Relaxed structures: Pnma YAlO3(100) on Fm-3m Rb2SnCl6(110)

2 cells of YAlO3(100) on 1 of Rb2SnCl6(110), with [010] along [1-10]; the film is strained by −3.0% and −3.7% in the plane and +3.1% along its normal. The learned potential PET-MAD placed the film on the substrate, for up to three pairs of terminations. DFT then relaxed up to 6 Å on each side of the interface, with the rest of the substrate held and the rest of the film rigid, and the same atoms of each slab alone.

The interface (28 Al, 36 Cl, 84 O, 12 Rb, 6 Sn and 28 Y atoms), relaxed in r2SCAN+rVV10:
194
Lattice="7.087 0 0 0 10.0226 0 0 0 53.76" pbc="T T F"
Cl 1.761 5.017 6.571
Cl 5.324 5.009 6.578
Sn 3.54 5.011 8.201
Cl 3.537 2.56 8.275
Cl 3.547 7.46 8.279
Rb 7.086 2.684 8.415
Rb 0.001 7.34 8.423
Cl 1.848 5.013 10.013
Cl 5.234 5.009 10.013
Cl 5.377 0.004 10.063
Cl 1.707 10.02 10.061
Sn 0 0.001 11.82
Cl 0.003 2.447 11.832
Rb 3.545 2.523 11.809
Rb 3.543 7.499 11.809
Cl 7.081 7.579 11.831
Cl 1.728 0 13.542
Cl 5.359 0 13.542
Cl 1.816 5.011 13.631
Cl 5.271 5.011 13.631
Rb 0 2.506 15.358
Cl 3.543 2.568 15.358
Sn 3.543 5.011 15.358
Rb 0 7.517 15.358
Cl 3.543 7.455 15.358
Cl 1.816 5.011 17.086
Cl 5.271 5.011 17.086
Cl 1.728 0 17.174
Cl 5.359 0 17.174
Sn 0 0 18.902
Cl 0 2.443 18.902
Rb 3.543 2.506 18.902
Rb 3.543 7.517 18.902
Cl 0 7.579 18.902
Cl 1.728 0 20.629
Cl 5.359 0 20.629
Cl 1.816 5.011 20.718
Cl 5.271 5.011 20.718
Cl 3.542 2.519 22.294
Rb 0 7.455 22.313
Rb 7.086 2.553 22.359
Sn 3.543 4.934 22.475
Cl 3.543 7.364 22.591
Cl 1.749 0.173 24.103
Cl 5.328 0.174 24.102
Cl 1.823 4.808 24.212
Cl 5.261 4.807 24.213
Cl 7.081 7.518 25.571
Sn 7.081 9.968 25.706
Cl 7.081 2.377 26.178
Rb 3.537 2.247 26.466
Rb 3.537 6.884 26.497
Cl 1.703 9.625 27.439
Cl 5.371 9.625 27.439
O 1.943 2.27 28.923
O 5.129 2.27 28.923
O 1.96 7.103 28.91
O 5.112 7.104 28.91
Y 7.08 8.024 29.282
Y 7.08 3.117 29.375
O 3.536 5.084 29.583
O 3.536 0.215 29.69
O 7.079 5.692 29.707
Al 1.819 0.724 29.928
Al 5.253 0.724 29.928
O 7.08 0.915 29.883
Al 1.864 5.664 29.977
Al 5.208 5.664 29.977
Y 3.536 8.096 30.148
Y 3.536 3.015 30.229
O 1.437 9.092 30.868
O 5.635 9.092 30.868
O 1.462 4.096 30.985
O 5.61 4.096 30.985
O 2.056 6.565 31.545
O 5.016 6.565 31.545
O 2.054 1.554 31.565
O 5.018 1.554 31.565
Y 7.08 0.458 32.196
Y 7.08 5.459 32.231
O 3.536 8.512 32.437
O 3.536 3.491 32.513
Al 1.764 3.074 32.622
Al 5.309 3.074 32.621
Al 1.762 8.094 32.581
Al 5.31 8.095 32.58
O 7.079 2.658 32.74
O 7.079 7.672 32.707
Y 3.536 0.646 33.007
Y 3.536 5.658 33.017
O 1.451 4.583 33.729
O 5.621 4.583 33.73
O 1.457 9.588 33.702
O 5.615 9.588 33.703
O 2.075 7.092 34.245
O 4.997 7.092 34.245
O 2.071 2.076 34.262
O 5.001 2.076 34.261
Y 7.078 3.15 35
Y 7.078 8.162 35
O 3.536 0.154 35.235
O 3.536 5.166 35.235
Al 1.764 0.569 35.357
Al 5.308 0.569 35.358
Al 1.764 5.58 35.357
Al 5.308 5.58 35.358
O 7.08 0.984 35.479
O 7.08 5.995 35.479
Y 3.537 2.999 35.713
Y 3.537 8.011 35.713
O 1.457 4.08 36.466
O 5.616 4.077 36.467
O 1.457 9.091 36.466
O 5.616 9.088 36.467
O 2.073 1.572 36.981
O 4.999 1.573 36.981
O 2.073 6.583 36.981
O 4.999 6.585 36.981
Y 7.08 0.492 37.736
Y 7.08 5.503 37.736
O 3.536 3.489 37.97
O 3.536 8.5 37.97
Al 1.765 3.074 38.092
Al 5.308 3.074 38.092
Al 1.765 8.085 38.092
Al 5.308 8.086 38.092
O 7.08 2.659 38.213
O 7.08 7.671 38.213
Y 3.535 0.645 38.449
Y 3.535 5.657 38.449
O 1.456 4.577 39.202
O 5.616 4.575 39.204
O 1.456 9.588 39.202
O 5.616 9.586 39.204
O 2.072 2.07 39.716
O 4.999 2.071 39.716
O 2.072 7.082 39.716
O 4.999 7.083 39.716
Y 7.078 3.15 40.47
Y 7.078 8.162 40.47
O 3.536 0.154 40.706
O 3.536 5.166 40.706
Al 1.764 0.569 40.827
Al 5.308 0.569 40.828
Al 1.764 5.58 40.827
Al 5.308 5.58 40.828
O 7.08 0.984 40.949
O 7.08 5.995 40.949
Y 3.537 2.999 41.183
Y 3.537 8.011 41.183
O 1.457 4.08 41.937
O 5.616 4.077 41.938
O 1.457 9.091 41.937
O 5.616 9.088 41.938
O 2.076 1.575 42.444
O 4.996 1.574 42.444
O 2.076 6.586 42.444
O 4.996 6.585 42.444
Y 7.08 0.496 43.188
Y 7.08 5.508 43.188
O 3.536 3.486 43.459
O 3.536 8.497 43.459
Al 1.758 3.066 43.578
Al 5.315 3.066 43.579
Al 1.758 8.077 43.578
Al 5.315 8.078 43.579
O 7.08 2.662 43.7
O 7.08 7.673 43.7
Y 3.536 0.689 43.941
Y 3.536 5.7 43.941
O 1.487 4.59 44.631
O 5.585 4.589 44.63
O 1.487 9.601 44.631
O 5.585 9.6 44.63
O 2.059 2.036 45.192
O 5.013 2.037 45.191
O 2.059 7.048 45.192
O 5.013 7.048 45.191
Y 7.08 3.094 46.042
Y 7.08 8.105 46.042
Al 1.689 0.437 46.234
Al 5.383 0.436 46.233
Al 1.689 5.448 46.234
Al 5.383 5.447 46.233
O 3.535 0.474 46.485
O 3.535 5.485 46.485
O 7.079 0.975 46.561
O 7.079 5.986 46.561
Y 3.535 3.063 46.695
Y 3.535 8.074 46.695
O 1.635 3.922 47.227
O 5.436 3.921 47.225
O 1.635 8.933 47.227
O 5.436 8.932 47.225

The strained slab of Pnma YAlO3(100) alone (28 Al, 84 O and 28 Y atoms), relaxed in r2SCAN+rVV10:
140
Lattice="7.087 0 0 0 10.0226 0 0 0 32" pbc="T T F"
O 1.887 2.207 6.867
O 5.183 2.207 6.867
O 1.886 7.219 6.867
O 5.183 7.219 6.866
Y 7.078 3.077 7.378
Y 7.078 8.088 7.378
O 3.535 0.15 7.517
O 3.535 5.162 7.517
O 7.078 0.645 7.605
O 7.078 5.656 7.605
Al 1.841 0.689 7.856
Al 5.229 0.689 7.856
Al 1.841 5.7 7.856
Al 5.229 5.7 7.856
Y 3.535 3.046 8.042
Y 3.535 8.057 8.042
O 1.474 4.099 8.887
O 5.596 4.099 8.887
O 1.474 9.11 8.887
O 5.596 9.11 8.887
O 2.037 1.546 9.457
O 5.033 1.546 9.457
O 2.037 6.558 9.457
O 5.033 6.558 9.457
Y 7.078 0.434 10.139
Y 7.078 5.445 10.139
O 3.535 3.471 10.387
O 3.535 8.482 10.387
Al 1.771 3.069 10.513
Al 5.299 3.069 10.512
Al 1.771 8.081 10.513
Al 5.299 8.081 10.512
O 7.078 2.651 10.619
O 7.078 7.663 10.619
Y 3.535 0.63 10.909
Y 3.535 5.641 10.909
O 1.452 4.565 11.634
O 5.617 4.564 11.635
O 1.452 9.576 11.634
O 5.617 9.576 11.635
O 2.071 2.062 12.158
O 5 2.061 12.158
O 2.07 7.073 12.158
O 5 7.073 12.158
Y 7.077 3.136 12.906
Y 7.077 8.147 12.906
O 3.535 0.139 13.142
O 3.535 5.151 13.142
Al 1.763 0.554 13.263
Al 5.307 0.554 13.264
Al 1.763 5.565 13.263
Al 5.307 5.566 13.264
O 7.079 0.969 13.385
O 7.079 5.98 13.385
Y 3.536 2.985 13.619
Y 3.536 7.996 13.619
O 1.456 4.065 14.373
O 5.615 4.062 14.374
O 1.456 9.076 14.373
O 5.615 9.074 14.374
O 2.072 1.557 14.887
O 4.998 1.559 14.887
O 2.072 6.568 14.887
O 4.998 6.57 14.887
Y 7.08 0.477 15.643
Y 7.08 5.489 15.643
O 3.535 3.474 15.876
O 3.535 8.485 15.876
Al 1.764 3.059 15.998
Al 5.307 3.059 15.998
Al 1.764 8.07 15.998
Al 5.307 8.071 15.998
O 7.079 2.644 16.119
O 7.079 7.656 16.119
Y 3.534 0.63 16.355
Y 3.534 5.642 16.355
O 1.455 4.562 17.108
O 5.615 4.56 17.11
O 1.455 9.573 17.108
O 5.615 9.571 17.11
O 2.071 2.055 17.622
O 4.998 2.057 17.622
O 2.071 7.067 17.622
O 4.998 7.068 17.622
Y 7.077 3.136 18.376
Y 7.077 8.147 18.376
O 3.535 0.139 18.612
O 3.535 5.151 18.612
Al 1.763 0.554 18.734
Al 5.307 0.554 18.734
Al 1.763 5.565 18.734
Al 5.307 5.566 18.734
O 7.079 0.969 18.855
O 7.079 5.98 18.855
Y 3.536 2.985 19.09
Y 3.536 7.996 19.09
O 1.456 4.065 19.843
O 5.615 4.062 19.844
O 1.456 9.076 19.843
O 5.615 9.074 19.844
O 2.075 1.56 20.35
O 4.995 1.559 20.35
O 2.075 6.571 20.35
O 4.995 6.57 20.35
Y 7.079 0.481 21.094
Y 7.079 5.493 21.094
O 3.535 3.471 21.366
O 3.535 8.482 21.366
Al 1.757 3.051 21.485
Al 5.314 3.051 21.485
Al 1.757 8.062 21.485
Al 5.314 8.063 21.485
O 7.079 2.647 21.607
O 7.079 7.658 21.607
Y 3.535 0.674 21.847
Y 3.535 5.685 21.847
O 1.486 4.575 22.537
O 5.584 4.574 22.537
O 1.486 9.586 22.537
O 5.584 9.585 22.537
O 2.058 2.021 23.099
O 5.012 2.022 23.097
O 2.058 7.033 23.099
O 5.012 7.034 23.097
Y 7.079 3.079 23.948
Y 7.079 8.09 23.948
Al 1.688 0.422 24.141
Al 5.382 0.421 24.14
Al 1.688 5.433 24.141
Al 5.382 5.432 24.14
O 3.534 0.459 24.391
O 3.534 5.47 24.391
O 7.078 0.96 24.467
O 7.078 5.971 24.467
Y 3.534 3.048 24.602
Y 3.534 8.059 24.602
O 1.635 3.907 25.133
O 5.435 3.906 25.131
O 1.635 8.918 25.133
O 5.435 8.917 25.131
